Relaxed point defects in AlGa3N4 (Pmn21)

Each is one defect in a periodic cell, named by the atoms that it adds and removes. Nearby atoms may have rearranged, and its site needn't be the most stable one. Unless it was free, the lattice is the bulk crystal's, which may come from another functional.

One interstitial He atom (Al8Ga24HeN32), relaxed in r2SCAN with the lattice free:
65
Lattice="6.3379 5.4835 5.1408 -6.3379 5.4835 5.1408 -6.3379 -5.4879 5.1455" pbc="T T T"
N -1.615 1.813 1.936
N 1.617 1.815 1.935
Ga 0.005 0.91 2.548
He 3.173 2.745 3.426
N -3.165 0.926 4.44
N -4.784 -1.806 4.512
N 0.002 0.871 4.506
N -4.781 3.676 4.509
N -1.548 3.676 4.509
N 1.532 3.689 4.512
Ga -4.75 -3.657 5.126
Ga -3.165 -0.9 5.124
Ga -4.749 1.826 5.121
Ga -1.58 1.826 5.121
Ga 1.581 1.822 5.127
Ga -3.165 4.581 5.115
Al -0.004 4.572 5.128
Ga 3.173 4.59 5.122
N -6.36 -0.907 7.001
N -6.33 4.564 7.019
N 0.001 4.564 7.019
N -3.165 -0.867 7.08
N -7.955 1.816 7.083
N -4.716 1.807 7.08
N -1.613 1.807 7.08
N 1.626 1.816 7.083
N -3.165 4.605 7.072
N 3.173 4.62 7.078
N -1.608 7.299 7.076
N 1.624 7.296 7.077
Ga -7.926 -1.827 7.698
Ga -4.794 -1.797 7.671
Ga -6.339 0.914 7.696
Al -3.165 0.916 7.69
Ga 0.01 0.914 7.696
Ga -7.919 3.665 7.693
Ga -4.748 3.655 7.694
Ga -1.581 3.655 7.694
Ga 1.59 3.665 7.693
Al -3.165 6.378 7.683
Ga 0.004 6.393 7.689
Al 3.173 6.406 7.69
N -9.502 0.923 9.586
N -3.165 0.925 9.584
N -4.783 3.667 9.65
N -1.546 3.667 9.65
N -3.165 6.368 9.598
N 0.007 6.355 9.646
N -6.337 0.868 9.65
N 0.008 0.868 9.65
N -7.883 3.678 9.653
N -1.523 9.172 9.652
Ga -7.917 1.826 10.267
Ga -4.752 1.821 10.264
Ga -1.577 1.821 10.264
Al -6.327 4.569 10.251
Ga -3.165 4.563 10.274
Al -0.002 4.569 10.251
Ga -1.572 7.306 10.268
Al 0.013 10.056 10.268
N -6.307 4.577 12.141
N -3.165 4.613 12.23
Ga -7.872 3.686 12.812
Ga -4.741 3.656 12.839
Al -3.165 6.403 12.834
